Relaxed crystal structures

SrMg2O3 (Cmc21), no spin, relaxed in r2SCAN:
{"group": "Cmc2_1", "cell": {"a": 10.601, "b": 6.02, "c": 5.353}, "sites": [["Sr", "4a", 0, 0.3062, 0.49], ["Mg", "8b", 0.1758, 0.1652, 0.0109], ["O", "8b", 0.1966, 0.1347, 0.3741], ["O", "4a", 0, 0.2814, 0.9674]]}

SrMg2O3 (Immm), no spin, relaxed in r2SCAN:
{"group": "Immm", "cell": {"a": 3.353, "b": 4.133, "c": 10.534}, "sites": [["Sr", "2a", 0, 0, 0], ["Mg", "4i", 0, 0, 0.3104], ["O", "2c", 0.5, 0.5, 0], ["O", "4j", 0.5, 0, 0.2017]]}

MgGeO3 (R-3), no spin, relaxed in r2SCAN:
{"group": "R-3", "cell": {"a": 4.946, "c": 13.734}, "sites": [["Mg", "6c", 0, 0, 0.1418], ["Ge", "6c", 0, 0, 0.3464], ["O", "18f", 0.018, 0.3757, 0.9224]]}
